Relaxed structures: Cmcm InBr(110) on Fd-3m Si(110)

2 cells of InBr(110) on 3 of Si(110), with [1-10] along [1-1-2]; the film is strained by +3.6% and +2.2% in the plane and −2.8% along its normal. The learned potential PET-MAD placed the film on the substrate, for up to three pairs of terminations. DFT then relaxed up to 6 Å on each side of the interface, with the rest of the substrate held and the rest of the film rigid, and the same atoms of each slab alone.

The interface (24 Br, 6 H, 24 In and 72 Si atoms), relaxed in r2SCAN+rVV10:
126
Lattice="3.8403 5.431 0 -7.6806 5.431 0 0 0 61.44" pbc="T T F"
H 0.008 2.223 6.912
H -5.749 4.58 6.912
H -1.909 4.58 6.912
H 1.932 4.58 6.912
H -3.832 7.654 6.912
H 0.008 7.654 6.912
Si 0.008 1.355 8.129
Si -5.753 5.451 8.127
Si -1.913 5.451 8.127
Si 1.927 5.451 8.127
Si -3.832 6.786 8.129
Si 0.008 6.786 8.129
Si -3.835 2.723 10.028
Si 0.006 2.723 10.028
Si -5.754 4.077 10.027
Si -1.914 4.077 10.027
Si 1.927 4.077 10.027
Si -3.835 8.154 10.028
Si 0.004 1.359 11.94
Si -5.758 5.435 11.942
Si -1.918 5.435 11.942
Si 1.922 5.435 11.942
Si -3.836 6.79 11.94
Si 0.004 6.79 11.94
Si -3.84 2.716 13.855
Si 0 2.716 13.855
Si -5.76 4.073 13.855
Si -1.92 4.073 13.855
Si 1.92 4.073 13.855
Si -3.84 8.146 13.855
Si 0 1.358 15.775
Si -5.76 5.431 15.775
Si -1.92 5.431 15.775
Si 1.92 5.431 15.775
Si -3.84 6.789 15.775
Si 0 6.789 15.775
Si -3.84 2.716 17.695
Si 0 2.716 17.695
Si -5.76 4.073 17.695
Si -1.92 4.073 17.695
Si 1.92 4.073 17.695
Si -3.84 8.146 17.695
Si 0 1.358 19.616
Si -5.76 5.431 19.616
Si -1.92 5.431 19.616
Si 1.92 5.431 19.616
Si -3.84 6.789 19.616
Si 0 6.789 19.616
Si -3.84 2.716 21.536
Si 0 2.716 21.536
Si -5.76 4.073 21.536
Si -1.92 4.073 21.536
Si 1.92 4.073 21.536
Si -3.84 8.146 21.536
Si 0 1.358 23.456
Si -5.76 5.431 23.456
Si -1.92 5.431 23.456
Si 1.92 5.431 23.456
Si -3.84 6.789 23.456
Si 0 6.789 23.456
Si -3.838 2.737 25.348
Si 1.918 4.049 25.347
Si -0.002 2.695 25.405
Si -1.917 4.089 25.399
Si -3.838 8.137 25.398
Si -1.919 9.502 25.368
Si 1.902 5.42 27.227
Si 0.025 6.816 27.243
Si 0.005 1.312 27.331
Si -5.755 5.393 27.304
Si -1.91 5.481 27.329
Si -3.874 6.797 27.361
Si -1.865 3.918 29.081
Si 1.776 4.195 29.208
Si 0.044 8.026 29.246
Si -3.924 8.358 29.158
Si -1.841 9.431 29.202
Si 0.045 2.594 29.309
In 1.05 6.169 30.87
Br -1.664 4.982 31.18
Br -4.057 7.452 31.31
In -6.076 5.288 31.406
In -0.41 1.678 31.958
In -4.498 3.833 33.428
Br 0.564 3.303 33.82
Br -2.974 5.998 34.33
Br 0.726 7.586 35.124
Br -2.766 10.089 35.335
In -1.256 4.361 36.31
In -5.096 7.077 36.31
In 2.07 5.026 37.133
In -1.77 7.741 37.133
Br -0.128 1.911 38.148
Br -3.969 4.626 38.148
Br 0.022 6.183 39.391
Br -3.818 8.899 39.391
In -2.174 3.064 40.413
In -6.014 5.779 40.413
In 1.153 3.728 41.236
In -2.688 6.444 41.236
Br 2.795 6.044 42.25
Br -1.046 8.76 42.25
Br -0.895 4.886 43.494
Br -4.736 7.601 43.494
In 0.749 7.197 44.516
In -3.091 9.913 44.516
In 0.235 2.431 45.338
In -3.605 5.146 45.338
Br 1.877 4.747 46.353
Br -1.963 7.463 46.353
Br -1.813 3.588 47.597
Br -5.653 6.304 47.597
In -0.168 5.9 48.619
In -4.008 8.615 48.619
In -0.682 1.133 49.441
In -4.523 3.849 49.441
Br 0.964 3.436 50.469
Br -2.876 6.151 50.469
Br -2.806 2.179 51.755
Br -6.647 4.894 51.755
In -1.176 4.499 52.958
In -5.017 7.214 52.958
In 2.318 5.351 53.509
In -1.522 8.066 53.509
Br 0.018 2.091 54.556
Br -3.822 4.807 54.556

The strained slab of Cmcm InBr(110) alone (24 Br and 24 In atoms), relaxed in r2SCAN+rVV10:
48
Lattice="3.8403 5.431 0 -7.6806 5.431 0 0 0 38.4" pbc="T T F"
Br -1.915 3.407 7.589
Br -5.758 6.124 7.589
In -0.383 5.579 8.643
In -4.224 8.295 8.641
In -0.758 0.973 9.111
In -4.597 3.69 9.114
Br 0.863 3.261 10.349
Br -2.976 5.98 10.349
Br -2.874 2.046 11.582
Br -6.713 4.76 11.582
In -1.238 4.333 12.632
In -5.078 7.048 12.632
In 2.088 4.997 13.454
In -1.752 7.713 13.454
Br -0.11 1.883 14.469
Br -3.951 4.598 14.469
Br 0.04 6.155 15.713
Br -3.8 8.87 15.713
In -2.156 3.035 16.735
In -5.996 5.751 16.735
In 1.171 3.7 17.557
In -2.67 6.415 17.557
Br 2.812 6.016 18.572
Br -1.028 8.732 18.572
Br -0.877 4.857 19.816
Br -4.718 7.573 19.816
In 0.767 7.169 20.838
In -3.073 9.884 20.838
In 0.253 2.402 21.66
In -3.587 5.118 21.66
Br 1.895 4.719 22.675
Br -1.945 7.434 22.675
Br -1.795 3.56 23.919
Br -5.635 6.275 23.919
In -0.15 5.871 24.941
In -3.99 8.587 24.941
In -0.664 1.105 25.763
In -4.505 3.821 25.763
Br 0.982 3.407 26.791
Br -2.858 6.123 26.791
Br -2.788 2.15 28.077
Br -6.629 4.866 28.077
In -1.158 4.47 29.279
In -4.999 7.186 29.279
In 2.336 5.322 29.831
In -1.504 8.038 29.831
Br 0.036 2.063 30.878
Br -3.804 4.778 30.878

The interface (24 Br, 6 H, 24 In and 72 Si atoms), relaxed in r2SCAN+rVV10:
126
Lattice="3.8403 5.431 0 -7.6806 5.431 0 0 0 61.44" pbc="T T F"
H 0.008 2.223 6.969
H -5.749 4.58 6.969
H -1.909 4.58 6.969
H 1.932 4.58 6.969
H -3.832 7.654 6.969
H 0.008 7.654 6.969
Si 0.008 1.355 8.186
Si -5.753 5.451 8.185
Si -1.913 5.451 8.185
Si 1.927 5.451 8.185
Si -3.832 6.786 8.186
Si 0.008 6.786 8.186
Si -3.835 2.723 10.085
Si 0.006 2.723 10.085
Si -5.754 4.077 10.084
Si -1.914 4.077 10.084
Si 1.927 4.077 10.084
Si -3.835 8.154 10.085
Si 0.004 1.359 11.998
Si -5.758 5.435 11.999
Si -1.918 5.435 11.999
Si 1.922 5.435 11.999
Si -3.836 6.79 11.998
Si 0.004 6.79 11.998
Si -3.84 2.716 13.912
Si 0 2.716 13.912
Si -5.76 4.073 13.912
Si -1.92 4.073 13.912
Si 1.92 4.073 13.912
Si -3.84 8.146 13.912
Si 0 1.358 15.832
Si -5.76 5.431 15.832
Si -1.92 5.431 15.832
Si 1.92 5.431 15.832
Si -3.84 6.789 15.832
Si 0 6.789 15.832
Si -3.84 2.716 17.753
Si 0 2.716 17.753
Si -5.76 4.073 17.753
Si -1.92 4.073 17.753
Si 1.92 4.073 17.753
Si -3.84 8.146 17.753
Si 0 1.358 19.673
Si -5.76 5.431 19.673
Si -1.92 5.431 19.673
Si 1.92 5.431 19.673
Si -3.84 6.789 19.673
Si 0 6.789 19.673
Si -3.84 2.716 21.593
Si 0 2.716 21.593
Si -5.76 4.073 21.593
Si -1.92 4.073 21.593
Si 1.92 4.073 21.593
Si -3.84 8.146 21.593
Si 0 1.358 23.513
Si -5.76 5.431 23.513
Si -1.92 5.431 23.513
Si 1.92 5.431 23.513
Si -3.84 6.789 23.513
Si 0 6.789 23.513
Si -3.84 2.738 25.399
Si -1.922 4.085 25.43
Si 1.918 4.05 25.417
Si -3.848 8.143 25.436
Si -0.01 2.697 25.468
Si -5.774 4.088 25.464
Si -1.944 5.481 27.313
Si 0.021 6.78 27.268
Si -0.031 1.328 27.428
Si -5.747 5.431 27.433
Si 1.911 5.365 27.352
Si -3.859 6.846 27.389
Si -3.714 2.675 29.186
Si -0.11 2.935 29.178
Si -1.909 9.268 29.204
Si 1.925 4.063 29.348
Si -2.001 4.312 29.331
Si -3.855 8.009 29.459
In 0.948 6.111 30.692
Br -0.335 1.918 31.33
Br -5.498 4.85 31.307
In -2.905 6.185 31.32
Br 0.161 6.429 33.196
Br -4.542 9.227 33.216
In -2.395 4.189 33.719
In -6.687 5.974 34.278
In -3.318 7.044 34.693
In 0.702 3.908 35
Br -1.462 9.096 35.697
Br 2.413 6.2 36.083
Br -1.298 5.159 37.164
Br -5.138 7.875 37.164
In 0.333 7.48 38.187
In -3.507 10.196 38.187
In -0.149 2.691 39.009
In -3.989 5.407 39.009
Br 1.488 5.012 40.024
Br -2.353 7.727 40.024
Br -2.215 3.862 41.267
Br -6.056 6.577 41.267
In -0.584 6.183 42.289
In -4.425 8.899 42.289
In -1.066 1.394 43.112
In -4.907 4.109 43.112
Br 0.57 3.714 44.126
Br -3.27 6.43 44.126
Br -3.133 2.565 45.37
Br -6.973 5.28 45.37
In -1.502 4.886 46.392
In -5.342 7.601 46.392
In 1.857 5.528 47.215
In -1.984 8.243 47.215
Br -0.347 2.417 48.229
Br -4.188 5.132 48.229
Br -0.21 6.698 49.473
Br -4.05 9.414 49.473
In -2.419 3.57 50.389
In -6.26 6.285 50.389
In 0.882 4.154 51.551
In -2.959 6.869 51.551
Br -1.248 1.155 52.477
Br -5.088 3.87 52.477
Br -1.137 5.394 53.624
Br -4.977 8.11 53.624
In 0.475 7.671 54.485
In -3.365 10.387 54.485

The strained slab of Cmcm InBr(110) alone (24 Br and 24 In atoms), relaxed in r2SCAN+rVV10:
48
Lattice="3.8403 5.431 0 -7.6806 5.431 0 0 0 38.4" pbc="T T F"
In 1.591 5.316 7.48
In -2.248 8.032 7.479
Br -0.641 2.156 8.305
Br -4.48 4.872 8.306
Br -0.5 6.43 9.455
Br -4.337 9.144 9.455
In -2.626 3.418 10.385
In -6.466 6.133 10.386
In 0.662 3.991 11.511
In -3.178 6.706 11.511
Br 2.285 6.284 12.413
Br -1.556 9 12.413
Br -1.397 5.149 13.664
Br -5.237 7.864 13.664
In 0.234 7.47 14.685
In -3.606 10.186 14.685
In -0.248 2.681 15.508
In -4.088 5.397 15.508
Br 1.389 5.001 16.523
Br -2.452 7.717 16.523
Br -2.314 3.852 17.766
Br -6.154 6.567 17.766
In -0.683 6.173 18.788
In -4.523 8.888 18.788
In -1.165 1.384 19.611
In -5.005 4.099 19.611
Br 0.471 3.704 20.625
Br -3.369 6.419 20.625
Br -3.232 2.554 21.869
Br -7.072 5.27 21.869
In -1.601 4.875 22.891
In -5.441 7.591 22.891
In 1.758 5.517 23.713
In -2.083 8.233 23.713
Br -0.446 2.406 24.728
Br -4.286 5.122 24.728
Br -0.309 6.688 25.972
Br -4.149 9.403 25.972
In -2.518 3.559 26.888
In -6.358 6.275 26.888
In 0.783 4.143 28.05
In -3.057 6.859 28.05
Br -1.347 1.144 28.977
Br -5.187 3.86 28.977
Br -1.236 5.384 30.123
Br -5.076 8.099 30.123
In 0.376 7.661 30.984
In -3.464 10.377 30.984
